Relaxed structures: amorphous Al33La30Hf28Zr9 oxide

A learned potential made each cell by melting and quenching, and DFT then relaxed it at 0 K.

A cell of the glass, with its volume free (Al13Hf11La11O64Zr3), relaxed in r2SCAN+rVV10:
102
Lattice="11.1206 0 0 0 11.1206 0 0 0 11.1206" pbc="T T T"
O 1.603 6.925 0.054
Al 6.223 2.703 0.407
O 0.976 10.62 0.491
O 9.459 2.599 0.559
Al 3.403 3.41 0.592
O 9.391 5.599 0.647
Al 5.226 8.708 0.576
O 3.504 8.982 0.84
O 7.111 4.18 0.913
O 9.191 11.014 0.881
O 10.309 8.269 0.995
O 6.821 1.178 1.121
O 3.61 5.142 1.194
Al 8.827 4.061 1.254
Hf 0.074 6.424 1.271
O 5.302 7.072 1.26
O 6.477 9.656 1.263
Hf 2.744 11.118 1.3
O 2.576 2.06 1.487
Hf 3.072 7.084 1.522
La 8.055 7.854 1.529
O 0.671 4.437 1.592
Al 9.371 1.389 1.827
O 5.029 3.21 1.751
Hf 5.636 5.199 2.023
O 10.999 1.436 2.551
La 10.906 9.991 2.615
O 4.586 0.042 2.711
O 1.387 7.095 2.704
O 7.371 5.998 2.816
Hf 6.745 11.036 2.797
O 9.421 3.725 2.888
O 1.976 10.389 3.027
Hf 0.403 3.269 3.093
O 10.089 6.573 3.175
O 8.41 1.171 3.292
O 8.17 9.549 3.339
O 3.787 7.667 3.392
La 4.216 2.353 3.785
O 4.87 5.027 3.873
Hf 8.734 5.328 4.11
O 2.051 3.305 4.302
O 6.215 1.204 4.507
Al 3.999 6.398 4.54
La 3.528 9.766 4.524
Hf 0.48 6.776 4.591
O 7.429 3.97 4.828
O 11.075 8.724 4.786
O 10.836 4.55 4.863
O 2.364 5.934 5.016
Zr 7.965 2.059 5.159
O 6.067 9.543 5.369
O 3.608 0.84 5.516
O 8.339 6.558 5.578
La 8.479 8.936 5.627
Al 2.447 4.323 5.709
O 0.474 1.602 5.88
O 4.861 7.01 5.91
O 8.315 0.272 6.228
Al 11.056 3.315 6.188
O 3.997 3.938 6.387
O 1.802 10.106 6.374
La 6.358 5.241 6.534
O 9.492 2.657 6.598
O 0.485 7.087 6.577
Al 5.488 8.445 6.638
La 5.683 0.423 6.838
Al 0.555 8.879 6.803
Hf 2.077 0.869 6.86
O 6.814 2.478 6.994
O 1.333 3.965 7.057
O 10.218 9.824 7.23
O 4.318 9.512 7.349
Hf 10.004 0.723 7.358
O 6.873 8.011 7.608
O 3.63 1.587 8.152
O 8.092 4.698 8.216
O 0.729 0.923 8.429
Al 7.114 3.264 8.547
Zr 3.716 3.961 8.523
O 3.291 5.853 8.502
O 5.636 4.246 8.629
O 1.141 8.651 8.553
La 1.031 6.08 8.705
O 9.341 0.794 9.214
O 10.068 7.193 9.236
O 5.959 0.325 9.269
Al 6.989 8.26 9.349
La 3.211 9.099 9.312
O 10.635 4.439 9.591
Al 4.453 1.133 9.661
Hf 8.974 5.694 9.695
O 8.082 9.56 9.823
O 7.284 2.435 10.047
O 5.379 8.561 9.98
La 10.537 9.495 9.992
O 2.38 3.638 10.185
Zr 7.744 0.364 10.449
La 0.357 2.452 10.354
O 7.52 6.94 10.372
O 3.461 0.038 10.51
O 4.666 2.638 10.553

A cell of the glass, with its volume free (Al12Hf10La12O64Zr4), relaxed in r2SCAN+rVV10:
102
Lattice="11.1306 0 0 0 11.1306 0 0 0 11.1306" pbc="T T T"
Al 8.981 3.93 0.098
O 0.334 7.409 0.228
O 1.675 2.452 0.43
O 8.801 8.031 0.449
O 3.459 9.057 0.479
O 4.852 2.162 0.758
La 4.04 6.74 0.838
O 9.112 2.449 0.989
Hf 3.333 3.572 1.135
La 10.825 9.452 1.06
O 8.272 5.222 1.153
Al 8.677 0.829 1.319
Al 5.384 0.571 1.417
O 1.557 11.025 1.429
O 6.341 8.148 1.485
La 0.406 5.635 1.787
O 7.033 0.831 1.91
O 4.929 4.723 1.882
Al 2.856 9.937 1.892
La 6.806 3.384 2.048
O 2.565 5.368 2.192
Zr 8.255 6.952 2.167
O 9.838 0.117 2.414
O 4.102 11.098 2.482
O 1.832 8.759 2.675
O 2.746 2.801 2.909
O 10.909 3.726 2.911
La 0.56 1.646 2.963
O 9.587 8.432 3.036
Al 5.84 8.241 3.235
O 9.607 5.928 3.375
O 4.202 7.621 3.455
O 5.426 2.563 3.735
O 7.013 7.017 3.758
O 6.486 9.672 3.943
O 7.98 3.423 4
Hf 3.79 1.518 4.081
La 4.024 4.935 4.255
Hf 9.728 4.091 4.474
O 0.862 6.473 4.519
Hf 2.292 8.081 4.513
La 8.957 10.697 4.593
Hf 10.179 7.473 4.724
O 2.005 0.706 4.829
O 10.174 1.704 4.784
O 0.484 8.999 5.131
O 4.545 0.19 5.373
O 5.943 5.05 5.393
Al 6.016 10.439 5.42
O 7.246 0.533 5.656
O 3.722 2.931 5.67
O 0.324 3.872 5.749
O 3.261 9.223 5.837
La 6.544 2.825 5.856
O 9.398 5.805 5.873
O 2.876 6.662 5.969
O 9.129 8.641 5.973
La 6.986 6.875 6.257
Zr 1.079 5.608 6.548
Hf 2.802 0.036 6.583
O 8.968 3.315 6.552
Hf 10.717 2.054 6.695
O 6.115 9.186 6.674
O 10.149 0.072 7.053
Zr 11.054 9.295 7.181
O 0.204 7.305 7.339
O 1.549 1.828 7.352
Al 3.126 2.759 7.362
Al 9.29 4.816 7.368
O 2.463 4.498 7.518
Zr 3.697 7.996 7.538
O 4.111 1.197 7.625
O 5.075 6.613 7.638
O 1.74 9.888 7.739
O 10.85 4.945 8.14
O 5.735 3.882 8.208
Al 6.402 9.727 8.312
O 8.077 5.63 8.352
O 7.351 0.041 8.74
O 10.1 2.101 8.68
O 4.621 9.565 8.769
Hf 3.966 5.177 8.942
O 2.842 6.933 8.942
O 10.056 9.328 9
Hf 9.52 0.201 9.157
O 3.46 3.114 9.166
Al 6.786 4.823 9.3
O 7.062 8.495 9.381
La 5.386 1.788 9.457
La 0.923 3.414 9.53
La 10.154 6.942 9.619
O 3.137 0.394 10.246
O 5.504 5.666 10.209
O 7.542 3.58 10.267
Al 4.048 10.081 10.339
O 0.08 0.317 10.366
O 10.503 4.688 10.821
O 2.881 4.958 10.78
Al 1.64 0.747 11.026
Hf 7.279 9.259 11.115
O 5.603 10.641 11.113
O 8.675 10.782 11.108

A cell of the glass, with its volume free (Al13Hf11La11O64Zr3), relaxed in r2SCAN+rVV10:
102
Lattice="10.9611 0 0 0 10.9611 0 0 0 10.9611" pbc="T T T"
O 6.102 2.217 0.233
Zr 8.482 5.313 0.247
O 9.223 7.269 0.609
Al 6.88 10.263 0.623
La 1.727 0.273 0.669
La 0.491 3.793 0.821
O 2.981 6.671 0.792
O 8.088 0.645 0.857
O 8.843 3.387 1.028
La 0.64 7.717 0.952
O 6.831 8.533 1.107
La 4.473 8.415 1.212
O 10.469 10.498 1.463
O 5.409 4.259 1.656
O 2.501 3.157 1.97
O 2.327 9.224 2.002
O 5.689 10.653 2.136
La 4.704 1.958 2.2
O 7.863 5.795 2.248
O 0.841 5.731 2.283
Hf 8.28 7.794 2.265
O 0.115 2.458 2.654
Al 6.28 5.26 2.784
O 8.237 9.81 2.844
O 2.6 0.757 2.927
La 3.032 5.271 2.892
O 5.22 6.685 2.981
O 10.172 8.199 2.97
Al 10.014 10.074 3.15
La 8.762 2.477 3.202
Al 1.712 2.281 3.407
Hf 2.551 9.86 3.891
Hf 6.605 10.284 3.875
O 6.557 1.428 3.95
O 6.759 4.278 4.143
O 9.512 0.589 4.191
O 0.587 10.006 4.256
O 2.727 7.873 4.411
O 4.647 9.653 4.417
O 3.045 2.956 4.475
O 6.958 8.268 4.509
La 0.38 7.292 4.931
Zr 4.851 7.366 5.011
O 3.823 5.646 5.121
O 9.392 3.572 5.201
O 0.861 1.966 5.288
O 8.976 6.642 5.422
O 9.534 9.31 5.573
O 2.654 0.008 5.662
Al 6.301 1.583 5.682
Hf 7.925 4.965 5.688
Hf 10.514 0.041 5.843
Al 2.71 1.788 5.83
Al 8.221 8.206 5.776
Al 0.022 3.42 5.986
O 0.606 5.07 6.023
O 6.594 10.807 6.022
O 4.604 1.536 6.074
O 6.234 6.039 6.224
O 6.957 2.975 6.534
Hf 4.427 10.315 6.496
La 4.56 4.122 6.562
O 4.922 8.347 6.751
O 8.904 0.762 7.17
O 0.539 8.08 7.162
O 2.609 2.683 7.341
O 7.756 8.598 7.432
O 8.517 4.863 7.633
O 0.525 0.172 7.699
O 10.491 2.898 7.687
O 3.089 9.797 7.942
Zr 8.369 2.829 8.038
Hf 7.549 10.532 8.101
La 10.933 5.851 8.17
O 5.379 10.709 8.313
La 6.298 7.051 8.425
Hf 1.252 9.279 8.621
O 4.671 5.381 8.661
Al 10.953 1.504 8.752
O 4.955 2.81 8.894
O 1.858 4.781 8.999
O 7.144 1.36 9.09
Hf 2.878 2.939 9.296
Al 4.167 9.687 9.404
O 1.419 7.368 9.542
O 4.473 7.91 9.687
Al 5.37 1.205 9.767
O 7.718 3.681 9.818
Hf 3.109 6.203 9.81
O 9.573 1.478 9.908
O 1.153 2.076 9.958
O 8.091 9.93 9.991
O 10.947 10.002 10.025
O 10.26 5.215 10.332
Hf 5.561 4.134 10.448
O 2.648 9.645 10.353
O 3.653 1.378 10.489
O 6.643 5.866 10.532
O 5.369 10.408 10.631
O 3.574 4.312 10.718
Al 7.971 2.134 10.819
Al 9.51 10.75 10.855

A cell of the glass, with its volume free (Al12Hf10La12O64Zr4), relaxed in r2SCAN+rVV10:
102
Lattice="11.0785 0 0 0 11.0785 0 0 0 11.0785" pbc="T T T"
La 10.508 7.018 0.034
O 5.674 7.872 0.217
Zr 5.294 9.84 0.231
O 9.468 9.255 0.301
La 0.388 10.654 0.579
O 6.276 5.011 0.681
O 10.353 4.844 0.945
Zr 8.437 4.494 1.017
La 3.189 7.178 1.013
La 1.326 3.914 1.148
O 1.096 8.519 1.341
O 3.668 4.784 1.576
La 7.559 1.2 1.718
O 4.18 10.134 1.808
O 6.992 9.819 1.9
O 5.455 2.833 2.078
O 8.939 7.167 2.122
O 9.588 0.062 2.244
O 1.345 0.643 2.328
Hf 8.885 9.179 2.308
O 9.014 2.912 2.583
Hf 5.432 5.08 2.645
O 1.556 6.525 2.941
O 4.871 6.914 3.069
Al 1.137 8.235 3.11
O 7.468 4.754 3.2
O 0.795 3.817 3.304
Zr 2.877 11.025 3.369
La 10.814 1.761 3.652
O 3.035 2.224 3.728
O 10.66 8.8 3.741
O 2.576 9.06 3.707
La 5.687 9.055 3.7
Hf 5.053 2.331 4.006
Al 8.152 3.31 4.077
Al 1.108 5.32 4.118
O 4.802 0.254 4.209
O 7.081 1.908 4.244
La 8.601 6.508 4.342
O 8.134 8.942 4.275
O 5.031 4.335 4.438
O 10.777 5.801 4.992
Al 2.586 3.117 5.228
O 2.45 4.885 5.176
O 2.123 0.15 5.325
O 9.383 3.094 5.328
O 10.234 0.264 5.359
Hf 10.004 9.333 5.628
O 6.554 6.781 5.659
O 1.005 2.627 5.889
La 4.239 6.243 5.926
O 5.498 9.274 6.028
O 4.098 2.476 6.067
O 0.527 7.955 6.301
La 8.183 1.277 6.546
O 9.114 7.706 6.51
La 4.213 0.01 6.609
O 6.967 3.562 6.552
Al 10.551 6.528 6.621
Hf 0.781 0.699 6.752
O 9.195 5.307 6.818
O 8.213 9.99 6.861
Hf 6.986 8.256 6.96
Hf 10.663 3.704 7.114
O 0.016 10.032 7.412
O 5.974 1.293 7.549
Hf 5.313 3.304 7.621
O 3.779 4.63 7.636
O 10.344 1.676 7.69
Al 7.92 4.564 7.681
O 0.452 5.531 7.732
Al 1.163 8.531 7.858
O 2.759 9.493 7.966
O 2.463 7.068 8.143
O 5.257 7.594 8.132
O 2.264 0.926 8.184
O 9.078 3.551 8.533
O 6.48 5.04 8.535
O 1.099 3.391 8.575
Al 3.725 8.118 8.747
Hf 2.185 5.129 8.891
O 7.611 8.064 8.934
O 8.127 0.924 9.082
La 9.222 9.725 9.064
Al 6.231 1.017 9.349
O 0.191 8.423 9.345
O 4.808 10.858 9.288
Al 3.034 10.643 9.384
Al 1.607 1.971 9.592
Al 9.34 2.182 9.633
O 5.488 2.676 9.609
Zr 6.505 6.555 9.964
O 4.258 5.675 10.118
O 10.965 1.744 10.345
O 3.466 8.971 10.307
O 2.785 3.219 10.379
O 2.219 0.508 10.585
O 8.353 5.947 10.575
O 1.589 5.83 10.737
O 6.467 0.375 10.987
Hf 4.619 3.935 11.001
O 8.389 2.786 11.073

A cell of the glass, with its volume free (Al13Hf11La11O64Zr3), relaxed in r2SCAN+rVV10:
102
Lattice="11.1057 0 0 0 11.1057 0 0 0 11.1057" pbc="T T T"
O 7.748 9.762 0.047
O 9.18 1.152 0.146
Al 10.881 4.786 0.076
O 1.45 8.002 0.083
O 2.401 0.598 0.63
O 9.978 6.416 0.64
O 1.293 5.48 0.814
La 11.059 0.337 0.986
Hf 7.507 0.456 1.085
Zr 8.196 5.483 1.083
Hf 6.358 8.506 1.07
O 4.568 3.816 1.221
O 9.937 4.081 1.477
O 6.136 6.149 1.47
Hf 0.384 7.325 1.741
O 10.575 9.132 1.655
La 3.641 5.833 1.892
O 6.097 10.348 1.969
O 4.397 1.305 2.153
O 0.985 2.26 2.169
Al 2.584 1.432 2.342
O 7.094 2.115 2.359
O 8.765 11.01 2.723
Al 10.766 3.246 2.819
O 5.03 8.006 2.8
O 7.729 8.145 2.765
Hf 5.247 2.959 2.95
O 1.974 7.422 2.953
O 8.099 5.379 3.172
Hf 9.374 9.18 3.338
O 2.45 0.008 3.403
O 10.249 7.155 3.411
Zr 6.456 6.681 3.479
O 3.13 2.869 3.653
O 9.909 2.047 3.775
O 5.256 4.925 3.907
La 4.871 10.505 3.86
Hf 7.93 1.378 4.13
Al 9.605 5.664 4.069
O 10.844 4.427 4.182
O 0.009 9.65 4.423
O 5.824 2.028 4.623
Al 2.191 7.692 4.652
Al 1.42 10.629 4.723
O 6.971 10.946 5.026
O 3.359 6.542 5.172
O 0.981 1.135 5.364
O 8.924 8.899 5.391
O 2.583 9.323 5.393
Hf 2.508 2.501 5.468
O 8.251 2.916 5.465
O 6.309 6.982 5.508
O 9.3 0.512 5.749
O 8.92 5.852 5.721
O 0.87 7.561 5.84
Hf 10.288 2.204 5.862
Hf 4.869 5.596 5.94
Al 10.599 8.759 6.026
O 3.625 1.025 6.217
Al 8.241 4.366 6.417
O 3.762 3.81 6.496
O 0.969 3.335 6.617
Al 8.028 10.689 6.588
Hf 7.858 7.666 6.715
La 5.812 2.199 6.939
O 6.594 4.563 6.922
O 6.838 9.361 7.007
Al 1.942 8.817 7.131
O 0.46 9.859 7.076
La 0.105 5.746 7.188
O 9.588 3.798 7.443
O 9.892 7.66 7.397
Al 3.338 0.429 7.842
O 7.464 0.952 7.757
O 4.374 5.993 7.861
O 10.617 1.381 7.986
O 2.968 9.877 8.096
Al 3.692 4.413 8.19
O 9.035 10.073 8.203
O 1.812 7.512 8.332
Al 10.657 10.736 8.347
Hf 0.866 2.757 8.635
O 7.503 7.223 8.576
O 4.804 0.637 8.721
O 2.341 1.514 8.82
O 2.075 4.488 8.819
O 4.903 3.573 9.083
La 6.484 10.181 9.141
La 8.551 2.443 9.523
O 11.007 5.822 9.578
La 5.96 5.875 9.743
La 9.459 8.072 9.872
O 0.232 10.351 9.923
Zr 1.925 6.38 9.975
O 10.953 3.225 10.246
La 2.696 9.759 10.445
O 6.565 1.264 10.627
O 7.722 4.387 10.597
O 3.762 6.165 10.698
O 5.037 8.877 10.705
La 4.369 2.043 10.764
O 7.66 7.198 11.105

A cell of the glass, with its volume free (Al12Hf11La12O64Zr3), relaxed in r2SCAN+rVV10:
102
Lattice="11.0745 0 0 0 11.0745 0 0 0 11.0745" pbc="T T T"
O 3.096 9.488 0.193
O 7.37 7.144 0.283
La 9.149 8.957 0.301
La 8.448 1.518 0.426
O 10.912 1.615 0.547
O 0.357 9.78 0.492
O 5.307 0.342 0.698
La 0.762 5.931 0.667
La 5.489 9.08 0.825
O 1.67 3.448 1.038
O 3.203 5.664 1.183
O 4.513 3.063 1.526
O 10.434 4.149 1.71
O 5.83 5.5 1.802
Hf 1.872 9.402 1.79
Al 3.093 4.056 1.855
O 8.092 10.144 1.928
Al 7.4 6.531 1.992
Al 0.125 2.575 2.068
O 9.284 6.912 2.159
O 1.188 7.563 2.213
O 6.927 2.032 2.263
Hf 4.751 1.034 2.435
O 2.976 0.166 2.639
Al 9.606 5.245 2.715
O 6.531 7.889 2.766
O 3.664 8.818 2.792
O 9.662 1.761 2.872
O 7.905 4.918 2.88
Hf 6.069 3.817 2.997
La 4.009 6.654 3.39
O 1.114 2.185 3.545
Al 8.079 1.775 3.579
O 2.926 4.371 3.565
O 1.027 9.874 3.641
O 5.57 10.716 3.632
Zr 7.391 9.525 3.777
O 4.745 2.443 4.001
O 10.318 5.389 4.285
La 11.056 7.611 4.418
Zr 3.045 10.024 4.431
O 5.758 5.17 4.469
O 7.933 0.364 4.589
O 7.347 2.965 4.621
La 10.522 0.244 4.701
Hf 2.644 2.705 4.735
O 9.235 9.157 4.68
O 2.506 7.843 4.945
O 3.325 0.853 5.392
La 8.261 5.045 5.468
O 6.723 8.38 5.489
La 5.945 1.238 5.831
O 4.495 9.862 6.048
Al 5.133 5 6.078
O 3.879 3.788 6.175
O 4.445 6.629 6.163
O 1.539 10.394 6.179
O 9.342 6.92 6.345
O 1.321 2.954 6.426
O 9.597 1.576 6.492
Al 2.598 7.186 6.617
Al 5.191 8.235 6.582
O 0.851 7.873 6.946
Hf 8.288 8.509 6.9
O 6.449 4.362 7.025
O 9.949 9.878 7.228
O 2.166 5.618 7.368
Al 0.595 9.552 7.398
Hf 3.193 10.864 7.386
O 9.393 4.292 7.499
O 7.381 10.373 7.491
Hf 10.742 2.742 7.681
O 3.465 8.346 7.66
Hf 2.688 3.729 7.784
O 3.514 1.69 7.879
O 6.327 8.133 7.93
O 6.889 1.721 7.954
Zr 8.914 0.474 8.14
La 10.838 6.242 8.232
O 0.12 0.926 8.401
Hf 7.584 3.542 8.591
O 8.822 7.867 8.836
Al 6.295 9.676 8.76
O 1.663 9.977 8.797
O 4.684 10.437 8.79
O 0.945 3.621 9.117
O 9.173 2.353 9.173
O 7.179 5.365 9.345
Hf 2.937 8.365 9.631
O 3.458 3.739 9.732
La 4.849 1.545 9.913
Al 8.231 6.573 9.915
O 1.485 7.085 9.854
O 9.515 10.925 10.045
Hf 0.561 0.267 10.283
O 4.607 7.513 10.271
O 7.034 9.875 10.298
O 2.312 1.277 10.418
O 6.727 2.965 10.367
O 9.874 6.09 10.37
Al 1.954 2.966 10.46
La 5.167 5.335 10.689
